Relaxed surfaces of Ta27WN40Si8Zn (R3m)

Miller indices refer to the conventional cell with roughly a = 5.9 Å, c = 83.8 Å. A slab's termination, or an adsorbate's site, needn't be the most stable one. Unless it was free, the lattice is the bulk crystal's, which may come from another functional.

A (0001) slab (80 N, 16 Si, 54 Ta, 2 W and 2 Zn atoms), relaxed in r2SCAN with the first 112 atoms held:
154
Lattice="5.8648 0 0 0 10.1581 0 0 0 42.8684" pbc="T T F"
N 0 1.66 11.72
N 2.932 1.693 11.714
N 1.495 4.249 11.72
N 4.37 4.249 11.72
N 2.932 6.739 11.72
N 0 6.772 11.714
N 1.438 9.328 11.72
N 4.427 9.328 11.72
W 0 0 13.022
Ta 1.463 2.541 12.997
Ta 4.402 2.541 12.997
Ta 0 5.075 12.997
W 2.932 5.079 13.022
Ta 1.469 7.62 12.997
Ta 4.395 7.62 12.997
Ta 2.932 10.155 12.997
N 0 1.693 14.436
N 2.932 1.693 14.448
N 1.466 4.233 14.436
N 4.398 4.233 14.436
N 0 6.772 14.448
N 2.932 6.772 14.436
N 1.466 9.312 14.436
N 4.399 9.312 14.436
Ta 0 0 15.87
Ta 2.932 0.004 15.873
Ta 1.47 2.537 15.873
Ta 4.395 2.537 15.873
Ta 0 5.083 15.873
Ta 2.932 5.079 15.87
Ta 1.463 7.617 15.873
Ta 4.402 7.617 15.873
N 0 1.691 17.317
N 2.932 1.693 17.318
N 1.468 4.233 17.317
N 4.397 4.233 17.317
N 0 6.772 17.318
N 2.932 6.77 17.317
N 1.465 9.312 17.317
N 4.4 9.312 17.317
Ta 0 0 18.761
Ta 2.932 0 18.761
Ta 1.466 2.54 18.761
Ta 4.399 2.54 18.761
Ta 0 5.079 18.761
Ta 2.932 5.079 18.761
Ta 1.466 7.619 18.761
Ta 4.398 7.619 18.761
N 0 1.693 20.203
N 2.932 1.693 20.203
N 1.466 4.233 20.203
N 4.399 4.233 20.203
N 0 6.772 20.203
N 2.932 6.772 20.203
N 1.466 9.312 20.203
N 4.399 9.312 20.203
Ta 0 0 21.647
Ta 2.932 0 21.647
Ta 1.466 2.54 21.647
Ta 4.399 2.54 21.647
Ta 0 5.079 21.647
Ta 2.932 5.079 21.647
Ta 1.466 7.619 21.647
Ta 4.399 7.619 21.647
N 0 1.693 23.086
N 2.932 1.693 23.086
N 1.466 4.232 23.086
N 4.399 4.232 23.086
N 0 6.772 23.086
N 2.932 6.772 23.086
N 1.466 9.312 23.086
N 4.398 9.312 23.086
Ta 0 0 24.533
Ta 2.932 0 24.533
Ta 1.466 2.539 24.533
Ta 4.399 2.539 24.533
Ta 0 5.079 24.533
Ta 2.932 5.079 24.533
Ta 1.466 7.619 24.533
Ta 4.399 7.619 24.533
N 0 1.694 25.969
N 2.932 1.693 25.969
N 1.466 4.232 25.969
N 4.399 4.232 25.969
N 0 6.772 25.969
N 2.932 6.773 25.969
N 1.467 9.311 25.969
N 4.398 9.311 25.969
Ta 0 0 27.42
Ta 2.932 0 27.424
Ta 1.466 2.54 27.424
Ta 4.399 2.54 27.424
Ta 0 5.079 27.424
Ta 2.932 5.079 27.42
Ta 1.466 7.619 27.424
Ta 4.399 7.619 27.424
N 0 1.695 28.844
N 1.464 4.232 28.844
N 4.4 4.232 28.844
N 2.932 6.774 28.844
N 1.468 9.311 28.844
N 4.397 9.311 28.844
N 2.932 1.693 28.851
N 0 6.772 28.851
Ta 0 0 30.286
Ta 2.932 0.005 30.308
Ta 1.471 2.537 30.308
Ta 4.394 2.537 30.308
Ta 0 5.084 30.308
Ta 2.932 5.079 30.286
Ta 1.462 7.616 30.308
Ta 4.403 7.616 30.308
Zn 0 0.007 5.848
N 0 0 9.473
N 1.464 2.541 9.484
N 4.401 2.541 9.484
N 0 5.076 9.484
N 2.932 5.079 9.47
N 1.469 7.62 9.484
N 4.396 7.62 9.484
N 2.932 10.155 9.484
Si 0 1.689 9.972
Si 2.932 1.693 9.978
Si 1.47 4.235 9.972
Si 4.395 4.235 9.972
Si 0 6.772 9.978
Si 2.932 6.767 9.972
Si 1.463 9.313 9.972
Si 4.402 9.313 9.972
N 0 1.691 31.561
N 2.932 1.693 31.569
N 1.468 4.233 31.562
N 4.397 4.233 31.562
N 0 6.772 31.568
N 2.932 6.771 31.562
N 1.465 9.312 31.562
N 4.4 9.312 31.562
Si 0 1.692 33.307
Si 2.932 1.692 33.315
Si 1.467 4.233 33.308
Si 4.398 4.233 33.308
Si 0 6.773 33.314
Si 2.932 6.771 33.308
Si 1.466 9.312 33.308
Si 4.399 9.312 33.308
N 0 0 33.803
N 2.932 -0.001 33.804
N 1.466 2.54 33.802
N 4.399 2.54 33.802
N 0 5.078 33.802
N 2.932 5.079 33.803
N 1.467 7.619 33.804
N 4.398 7.619 33.804
Zn 0 3.553 37.309

A (10-11) slab (120 N, 24 Si, 81 Ta, 3 W and 3 Zn atoms), relaxed in r2SCAN with the first 93 atoms held:
231
Lattice="5.8648 0 0 -2.9324 28.0196 0 0 0 29.8597" pbc="T T F"
N 0 23.901 11.831
N 2.932 23.902 11.829
N 0 21.025 12.004
N 2.932 21.037 12.002
Si 0 16.626 12.232
N 0 18.316 12.2
N 2.932 18.308 12.168
Si 2.932 16.615 12.27
N 2.932 12.492 12.52
N 0 12.579 12.573
Ta 2.932 8.929 12.735
Ta 0 8.951 12.729
Ta 0 6.073 12.908
Ta 2.932 6.068 12.909
Ta 0 3.187 13.083
Ta 2.932 3.186 13.083
Ta 0 0.306 13.257
Ta 2.932 0.306 13.257
Si 1.495 11.931 13.385
Si 4.37 11.931 13.385
Ta 0 25.444 13.432
Ta 2.932 25.445 13.432
N 1.465 10.277 13.502
N 4.4 10.277 13.502
Ta 0 22.559 13.606
Ta 2.932 22.561 13.602
N 1.464 7.541 13.669
N 4.4 7.541 13.669
N 1.466 4.671 13.842
N 4.399 4.671 13.842
W 0 19.716 13.779
Ta 2.932 19.692 13.784
N 1.466 1.793 14.016
N 4.399 1.793 14.016
N 0 16.1 13.998
N 2.932 16.156 13.999
Zn 0 14.154 14.115
N -1.466 26.935 14.19
N 1.466 26.935 14.19
N -1.465 24.054 14.363
N 1.465 24.054 14.363
N -1.466 21.178 14.538
N 1.466 21.178 14.538
N -1.438 18.466 14.686
N 1.438 18.466 14.686
Si -1.499 16.783 14.823
Si 1.499 16.783 14.823
N 1.416 12.727 15.021
N 4.449 12.727 15.021
Ta 1.471 9.105 15.272
Ta 4.394 9.105 15.272
Ta 1.466 6.226 15.443
Ta 4.399 6.226 15.443
Ta 1.466 3.34 15.618
Ta 4.399 3.34 15.618
Ta 1.466 0.459 15.792
Ta 4.399 0.459 15.792
Si 2.932 12.229 15.928
N 0 10.43 16.036
N 2.932 10.539 16.03
Si 0 12.087 15.969
Ta -1.466 25.598 15.967
Ta 1.466 25.598 15.967
Ta -1.463 22.715 16.143
Ta 1.463 22.715 16.143
N 0 7.694 16.2
N 2.932 7.701 16.202
Ta -1.469 19.845 16.313
Ta 1.469 19.845 16.313
N 0 4.824 16.376
N 2.932 4.825 16.376
N -1.471 16.309 16.526
N 1.471 16.309 16.526
N 0 1.946 16.55
N 2.932 1.946 16.55
N 0 27.088 16.725
N 2.932 27.089 16.724
N 0 24.209 16.899
N 2.932 24.208 16.901
N 0 21.344 17.072
N 2.932 21.332 17.073
N 0 18.615 17.237
Si 0 16.922 17.34
Si 2.932 16.933 17.301
N 2.932 18.623 17.27
N 0 12.799 17.59
N 2.932 12.886 17.643
Ta 0 9.236 17.805
Ta 2.932 9.258 17.799
Ta 0 6.375 17.978
Ta 2.932 6.379 17.978
Ta 0 3.493 18.153
Ta 2.932 3.494 18.153
N 0 12.221 7.614
Ta 0 8.604 7.728
Ta 2.932 8.586 7.737
N 2.932 12.369 7.715
Ta 2.932 5.722 7.839
Ta 0 5.729 7.861
Ta 0 2.849 7.97
Ta 2.932 2.847 8.019
N 1.492 9.925 8.183
N 4.373 9.925 8.183
Ta 0 28.009 8.157
Ta 2.932 28.013 8.2
Si 1.429 11.759 8.272
Si 4.436 11.759 8.272
Zn 2.932 14.146 8.324
Ta 2.932 25.148 8.323
Ta 0 25.146 8.374
Ta 0 22.271 8.526
N 1.461 7.185 8.572
N 4.404 7.185 8.572
Ta 2.932 22.263 8.557
N 1.466 4.359 8.781
N 4.399 4.359 8.781
Ta 0 19.444 8.752
W 2.932 19.489 8.83
N 1.466 1.475 8.96
N 4.398 1.475 8.96
N 2.932 15.818 9.089
N 0 15.877 9.075
N -1.467 26.631 9.134
N 1.467 26.631 9.134
N -1.465 23.752 9.306
N 1.465 23.752 9.306
N -1.492 18.206 9.484
N 1.492 18.206 9.484
N -1.455 20.906 9.497
N 1.455 20.906 9.497
Si -1.435 16.386 9.705
Si 1.435 16.386 9.705
N 1.474 12.251 10.045
N 4.391 12.251 10.045
Ta 1.466 8.772 10.195
Ta 4.399 8.772 10.195
Ta 1.466 5.896 10.37
Ta 4.399 5.896 10.37
Ta 1.466 3.021 10.533
Ta 4.399 3.021 10.533
Ta 1.466 0.147 10.712
Ta 4.399 0.147 10.712
Si 0 11.866 10.842
N 2.932 10.071 10.949
Si 2.932 11.817 10.86
Ta -1.467 25.291 10.885
Ta 1.467 25.291 10.885
N 0 10.109 10.957
N 0 7.383 11.126
N 2.932 7.376 11.123
Ta -1.468 22.414 11.072
Ta 1.468 22.414 11.072
N 0 4.511 11.301
N 2.932 4.511 11.3
Ta -1.457 19.532 11.254
Ta 1.457 19.532 11.254
N 0 1.639 11.473
N 2.932 1.638 11.473
N -1.468 16.085 11.511
N 1.468 16.085 11.511
N 0 26.781 11.649
N 2.932 26.78 11.649
Ta 0 0.622 18.337
Ta 2.932 0.622 18.336
Si 1.456 12.246 18.479
Si 4.409 12.246 18.479
Ta 0 25.768 18.511
Ta 2.932 25.77 18.51
N 1.466 7.866 18.739
N 4.399 7.866 18.739
N 1.475 10.533 18.657
N 4.389 10.533 18.657
Ta 0 22.892 18.676
Ta 2.932 22.888 18.685
Ta 0 20.028 18.846
N 1.466 4.986 18.903
N 4.399 4.986 18.903
W 2.932 20.065 18.862
N 1.466 2.115 19.082
N 4.398 2.115 19.082
N 2.932 16.447 19.053
N 0 16.531 19.06
N -1.466 27.26 19.26
N 1.466 27.26 19.26
N -1.469 24.386 19.428
N 1.469 24.386 19.428
Zn 2.932 14.484 19.514
N -1.462 21.506 19.614
N 1.462 21.506 19.614
N -1.498 18.868 19.814
N 1.498 18.868 19.814
Si -1.43 17.157 19.867
Si 1.43 17.157 19.867
N 1.527 13.012 20.056
N 4.338 13.012 20.056
Ta 1.458 9.452 20.52
Ta 4.407 9.452 20.52
Ta 1.467 6.544 20.559
Ta 4.398 6.544 20.559
Ta 1.465 3.671 20.75
Ta 4.4 3.671 20.75
Ta 1.466 0.802 20.925
Ta 4.399 0.802 20.925
N 0 10.835 21.014
Si 0 12.553 21.021
N 0 8.016 21.112
N 2.932 7.999 21.085
N 2.932 10.699 21.136
Ta -1.467 25.958 21.103
Ta 1.467 25.958 21.103
N 2.932 5.144 21.249
Si 2.932 12.403 21.234
N 0 5.143 21.258
Ta -1.468 23.096 21.269
Ta 1.468 23.096 21.269
N 0 2.276 21.437
N 2.932 2.276 21.436
N -1.488 16.685 21.546
N 1.488 16.685 21.546
Ta -1.484 20.242 21.5
Ta 1.484 20.242 21.5
N 0 27.422 21.614
N 2.932 27.423 21.616
N 0 24.561 21.782
N 2.932 24.564 21.787
N 0 21.707 21.956
N 2.932 21.738 21.979
Si 2.932 17.453 22.076
N 0 19.014 22.213
Si 0 17.332 22.455
N 2.932 19.041 22.454

A (01-12) slab (120 N, 24 Si, 81 Ta, 3 W and 3 Zn atoms), relaxed in r2SCAN with the first 124 atoms held:
231
Lattice="5.8648 0 0 0 28.1726 0 0 0 31.4786" pbc="T T F"
N 0 19.397 11.653
N 2.932 19.385 11.651
Ta 1.466 26.646 11.677
Ta 4.399 26.646 11.677
Ta 1.466 1.338 12.024
Ta 4.399 1.338 12.024
N 0 22.246 11.998
N 2.932 22.245 11.999
N 0 25.11 12.344
N 2.932 25.11 12.344
Ta 1.466 4.208 12.372
Ta 4.399 4.208 12.372
Zn 2.932 12.246 12.492
Ta 1.462 7.071 12.721
Ta 4.403 7.071 12.721
N 0 14.236 12.738
N 2.932 14.181 12.726
N 0 27.972 12.691
N 2.932 27.972 12.691
N 0 2.662 13.037
N 2.932 2.661 13.037
N 1.517 10.68 13.126
N 4.348 10.68 13.126
Ta 0 17.753 13.163
W 2.932 17.777 13.162
N 0 5.523 13.384
N 2.932 5.516 13.381
Ta 0 20.608 13.5
Ta 2.932 20.605 13.504
N 2.932 8.237 13.711
N 0 8.345 13.725
Si 1.433 14.704 13.662
Si 4.431 14.704 13.662
N 1.495 16.385 13.829
N 4.37 16.385 13.829
Si 2.932 9.879 13.944
Si 0 10.026 13.929
Ta 0 23.475 13.852
Ta 2.932 23.475 13.852
N 1.466 19.079 14.172
N 4.398 19.079 14.172
Ta 0 26.34 14.199
Ta 2.932 26.34 14.199
Ta 0 1.033 14.545
Ta 2.932 1.032 14.545
N 1.468 21.94 14.518
N 4.397 21.94 14.518
Ta 0 3.903 14.893
Ta 2.932 3.899 14.892
N 1.466 24.805 14.865
N 4.399 24.805 14.865
Ta 2.932 6.744 15.237
Ta 0 6.767 15.234
N 1.466 27.666 15.212
N 4.399 27.666 15.212
N 1.462 13.931 15.252
N 4.403 13.931 15.252
N 1.466 2.356 15.559
N 4.399 2.356 15.559
N 2.932 10.287 15.666
N 0 10.364 15.734
Ta 1.463 17.448 15.678
Ta 4.402 17.448 15.678
N 1.464 5.211 15.905
N 4.4 5.211 15.905
Ta 1.47 20.302 16.028
Ta 4.395 20.302 16.028
Si 0 14.406 16.126
N 1.465 7.932 16.234
N 4.4 7.932 16.234
Si 2.932 14.389 16.162
Si 1.495 9.58 16.416
Si 4.37 9.58 16.416
N 0 16.074 16.4
N 2.932 16.072 16.366
Ta 1.466 23.17 16.373
Ta 4.399 23.17 16.373
N 0 18.774 16.694
N 2.932 18.786 16.695
Ta 1.466 26.035 16.72
Ta 4.399 26.035 16.72
N 0 21.634 17.041
N 2.932 21.636 17.04
Ta 1.466 0.728 17.067
Ta 4.399 0.728 17.067
Ta 1.466 3.598 17.414
Ta 4.399 3.598 17.414
N 0 24.5 17.386
N 2.932 24.499 17.386
Zn 0 11.635 17.534
N 0 27.361 17.733
N 2.932 27.361 17.733
Ta 1.471 6.461 17.763
Ta 4.394 6.461 17.763
N 0 13.57 17.769
N 2.932 13.625 17.78
N 0 2.051 18.079
N 2.932 2.051 18.08
N 1.416 10.069 18.168
N 4.449 10.069 18.168
Ta 2.932 17.142 18.205
W 0 17.167 18.204
N 0 4.906 18.423
N 2.932 4.912 18.426
Ta 0 19.995 18.546
Ta 2.932 19.998 18.543
Si 1.499 14.094 18.704
Si 4.366 14.094 18.704
N 0 7.627 18.753
N 2.932 7.735 18.768
N 1.438 15.775 18.872
N 4.427 15.775 18.872
Ta 0 22.864 18.894
Ta 2.932 22.864 18.894
Si 0 9.269 18.986
Si 2.932 9.415 18.971
N 1.466 18.469 19.214
N 4.399 18.469 19.214
Ta 0 25.73 19.241
Ta 2.932 25.73 19.241
Ta 0 0.422 19.588
Ta 2.932 0.422 19.588
N 1.465 21.329 19.56
N 4.4 21.329 19.56
N 2.932 14.733 7.945
N 0 14.389 8.158
W 0 18.41 8.233
Ta 2.932 18.357 8.162
Ta 2.932 21.221 8.442
Ta 0 21.213 8.487
Si 1.476 15.139 8.577
Si 4.389 15.139 8.577
N 1.423 16.989 8.631
N 4.442 16.989 8.631
Ta 0 24.104 8.775
Ta 2.932 24.09 8.831
N 1.477 19.701 9.148
N 4.388 19.701 9.148
Ta 2.932 26.951 9.128
Ta 0 26.952 9.183
Ta 0 1.632 9.469
Ta 2.932 1.627 9.53
Zn 0 12.789 9.51
N 1.469 22.547 9.483
N 4.396 22.547 9.483
Ta 2.932 4.497 9.841
N 1.465 25.418 9.842
N 4.4 25.418 9.842
Ta 0 4.478 9.88
N 1.468 0.1 10.193
N 4.396 0.1 10.193
Ta 0 7.293 10.206
Ta 2.932 7.347 10.299
N 1.451 14.553 10.356
N 4.414 14.553 10.356
N 1.465 2.971 10.538
N 4.399 2.971 10.538
N 0 11.115 10.644
Ta 1.479 18.059 10.627
Ta 4.386 18.059 10.627
N 2.932 11.098 10.846
N 1.463 5.81 10.859
N 4.401 5.81 10.859
N 1.452 8.62 10.934
N 4.412 8.62 10.934
Ta 1.464 20.918 10.98
Ta 4.4 20.918 10.98
Si 2.932 14.991 11.109
Si 1.45 10.369 11.24
Si 4.415 10.369 11.24
Si 0 15.04 11.171
N 0 16.739 11.317
N 2.932 16.707 11.339
Ta 1.466 23.782 11.32
Ta 4.399 23.782 11.32
Ta 0 3.281 19.937
Ta 2.932 3.286 19.939
N 1.466 24.196 19.9
N 4.399 24.196 19.9
N 1.467 27.059 20.247
N 4.398 27.059 20.247
Ta 0 6.125 20.289
Ta 2.932 6.142 20.283
N 1.445 13.34 20.27
N 4.42 13.34 20.27
N 1.466 1.743 20.593
N 4.398 1.743 20.593
N 0 9.606 20.695
N 2.932 9.656 20.696
Ta 1.45 16.864 20.814
Ta 4.415 16.864 20.814
Si 0 14.008 20.919
N 1.461 4.59 20.958
N 4.403 4.59 20.958
Ta 1.463 19.715 21.126
Ta 4.402 19.715 21.126
Si 2.932 13.83 21.283
N 2.932 15.529 21.305
N 1.483 7.239 21.364
N 4.382 7.239 21.364
Si 1.468 8.973 21.456
Si 4.397 8.973 21.456
N 0 15.515 21.543
N 2.932 18.221 21.54
Ta 1.465 22.563 21.477
Ta 4.4 22.563 21.477
N 0 18.246 21.573
Ta 1.466 25.411 21.817
Ta 4.399 25.411 21.817
N 0 21.069 21.903
N 2.932 21.066 21.897
Ta 1.466 0.084 22.164
Ta 4.399 0.084 22.164
N 0 23.913 22.245
N 2.932 23.912 22.242
Ta 1.465 2.931 22.502
Ta 4.4 2.931 22.502
N 0 26.765 22.59
N 2.932 26.764 22.589
N 0 1.435 22.933
N 2.932 1.436 22.927
Ta 1.463 5.761 22.962
Ta 4.401 5.761 22.962
N 1.482 9.298 23.197
N 4.383 9.298 23.197
N 0 4.263 23.304
N 2.932 4.264 23.284
Si 2.932 8.502 23.664
N 0 6.944 23.767
N 2.932 6.895 23.973
Si 0 8.612 23.978

A (10-11) slab (120 N, 24 Si, 81 Ta, 3 W and 3 Zn atoms), relaxed in r2SCAN with the first 101 atoms held:
231
Lattice="5.8648 0 0 -2.9324 28.0196 0 0 0 30.1731" pbc="T T F"
N 0 4.518 11.658
N 2.932 4.517 11.658
N 0 1.639 11.833
N 2.932 1.639 11.833
N -1.462 16.002 11.809
N 1.462 16.002 11.809
N 0 26.782 12.007
N 2.932 26.781 12.007
N 0 23.901 12.183
N 2.932 23.902 12.181
N 0 21.025 12.356
N 2.932 21.037 12.355
N 2.932 18.308 12.52
Si 0 16.626 12.584
Si 2.932 16.615 12.622
N 0 18.316 12.552
N 2.932 12.492 12.872
N 0 12.579 12.925
Ta 2.932 8.929 13.087
Ta 0 8.951 13.081
Ta 0 6.073 13.26
Ta 2.932 6.068 13.261
Ta 0 3.187 13.435
Ta 2.932 3.186 13.435
Ta 0 0.306 13.609
Ta 2.932 0.306 13.609
Si 1.495 11.931 13.737
Si 4.37 11.931 13.737
Ta 0 25.444 13.784
Ta 2.932 25.445 13.784
N 1.465 10.277 13.855
N 4.4 10.277 13.855
N 1.464 7.541 14.021
N 4.4 7.541 14.021
Ta 0 22.559 13.959
Ta 2.932 22.561 13.954
W 0 19.716 14.131
Ta 2.932 19.692 14.136
N 1.466 4.671 14.194
N 4.399 4.671 14.194
N 0 16.1 14.35
N 1.466 1.793 14.368
N 4.399 1.793 14.368
N 2.932 16.156 14.351
Zn 0 14.154 14.467
N -1.466 26.935 14.542
N 1.466 26.935 14.542
N -1.465 24.054 14.715
N 1.465 24.054 14.715
N -1.466 21.178 14.89
N 1.466 21.178 14.89
N -1.438 18.466 15.038
N 1.438 18.466 15.038
Si -1.499 16.783 15.175
Si 1.499 16.783 15.175
N 1.416 12.727 15.373
N 4.449 12.727 15.373
Ta 1.471 9.105 15.624
Ta 4.394 9.105 15.624
Ta 1.466 6.226 15.795
Ta 4.399 6.226 15.795
Ta 1.466 3.34 15.97
Ta 4.399 3.34 15.97
Ta 1.466 0.459 16.144
Ta 4.399 0.459 16.144
Si 0 12.087 16.321
Si 2.932 12.229 16.28
Ta -1.466 25.598 16.319
Ta 1.466 25.598 16.319
N 0 10.43 16.388
N 2.932 10.539 16.382
Ta -1.463 22.715 16.495
Ta 1.463 22.715 16.495
N 0 7.694 16.552
N 2.932 7.701 16.554
N 0 4.824 16.728
N 2.932 4.825 16.728
Ta -1.469 19.845 16.665
Ta 1.469 19.845 16.665
N 0 1.946 16.902
N 2.932 1.946 16.902
N -1.471 16.309 16.879
N 1.471 16.309 16.879
N 0 27.088 17.077
N 2.932 27.089 17.076
N 0 24.209 17.251
N 2.932 24.208 17.253
N 0 21.344 17.424
N 2.932 21.332 17.425
N 0 18.615 17.59
N 2.932 18.623 17.622
Si 0 16.922 17.692
Si 2.932 16.933 17.653
N 0 12.799 17.942
N 2.932 12.886 17.995
Ta 0 9.236 18.157
Ta 2.932 9.258 18.151
Ta 0 6.375 18.33
Ta 2.932 6.379 18.33
Ta 0 3.493 18.505
Ta 2.932 3.494 18.505
Si 0 16.477 7.413
N 0 18.18 7.413
N 0 12.245 7.979
Ta 0 8.605 8.078
Ta 2.932 8.587 8.088
N 2.932 12.369 8.067
Ta 0 5.728 8.22
Ta 2.932 5.723 8.19
Ta 0 2.851 8.317
Ta 2.932 2.849 8.378
Ta 2.932 0.001 8.501
N 1.49 9.931 8.537
N 4.375 9.931 8.537
Si 1.427 11.759 8.627
Si 4.438 11.759 8.627
Zn 2.932 14.146 8.644
Ta 2.932 28.012 8.568
Ta 2.932 25.139 8.667
Ta 0 25.15 8.748
N 1.46 7.189 8.922
N 4.405 7.189 8.922
Ta 0 19.319 8.904
Ta 0 22.314 8.855
Ta 2.932 22.256 8.938
N 1.466 4.362 9.138
N 4.399 4.362 9.138
W 2.932 19.448 9.202
N 1.465 1.479 9.317
N 4.4 1.479 9.317
N 0 15.986 9.29
N 2.932 15.853 9.375
N -1.466 26.635 9.485
N 1.466 26.635 9.485
N -1.462 23.758 9.669
N 1.462 23.758 9.669
N -1.467 20.877 9.78
N 1.467 20.877 9.78
N -1.486 18.216 9.957
N 1.486 18.216 9.957
Si -1.466 16.434 10.073
Si 1.466 16.434 10.073
N 1.474 12.261 10.399
N 4.391 12.261 10.399
Ta 1.465 8.774 10.545
Ta 4.399 8.774 10.545
Ta 1.466 5.899 10.724
Ta 4.399 5.899 10.724
Ta 1.466 3.024 10.888
Ta 4.399 3.024 10.888
Ta 1.466 0.149 11.068
Ta 4.399 0.149 11.068
Si 2.932 11.818 11.215
Si 0 11.866 11.197
Ta -1.467 25.295 11.239
Ta 1.467 25.295 11.239
N 0 10.112 11.307
N 2.932 10.074 11.3
Ta -1.465 22.414 11.416
Ta 1.465 22.414 11.416
N 0 7.387 11.478
N 2.932 7.378 11.476
Ta -1.455 19.543 11.599
Ta 1.455 19.543 11.599
Ta 0 0.622 18.693
Ta 2.932 0.622 18.693
Si 1.473 12.312 18.813
Si 4.392 12.312 18.813
Ta 0 25.764 18.867
Ta 2.932 25.764 18.867
N 1.434 10.555 19.033
N 4.431 10.555 19.033
Ta 0 22.88 19.03
Ta 2.932 22.877 19.036
N 1.483 7.847 19.057
N 4.382 7.847 19.057
Ta 0 20.005 19.209
W 2.932 20.033 19.221
N 1.467 4.995 19.26
N 4.397 4.995 19.26
N 1.466 2.119 19.44
N 4.399 2.119 19.44
N 0 16.541 19.366
N 2.932 16.52 19.372
N -1.466 27.256 19.618
N 1.466 27.256 19.618
N -1.469 24.372 19.79
N 1.469 24.372 19.79
N -1.465 21.502 19.963
N 1.465 21.502 19.963
Si -1.48 17.058 20.203
Si 1.48 17.058 20.203
N -1.484 18.828 20.169
N 1.484 18.828 20.169
N 1.439 12.971 20.428
N 4.426 12.971 20.428
Ta 1.47 6.585 20.889
Ta 4.395 6.585 20.889
Ta 1.54 9.542 20.925
Ta 4.325 9.542 20.925
Ta 1.469 3.693 21.098
Ta 4.396 3.693 21.098
Si 0 12.316 21.065
Ta 1.466 0.809 21.281
Ta 4.399 0.809 21.281
N 0 8.15 21.342
Si 2.932 12.675 21.434
N 2.932 8.073 21.465
Ta -1.466 25.953 21.454
Ta 1.466 25.953 21.454
N 0 5.206 21.595
N 2.932 5.185 21.605
N 2.932 10.909 21.587
Ta -1.474 23.077 21.624
Ta 1.474 23.077 21.624
N 0 10.802 21.695
N 0 2.297 21.792
N 2.932 2.293 21.79
N -1.43 16.548 21.848
N 1.43 16.548 21.848
Ta -1.409 20.22 21.752
Ta 1.409 20.22 21.752
N 0 27.418 21.971
N 2.932 27.419 21.972
Zn 2.932 15.17 22.097
N 0 24.53 22.136
N 2.932 24.532 22.152
N 2.932 21.597 22.326
N 0 21.672 22.278
Si 0 17.282 22.356
N 0 18.93 22.693
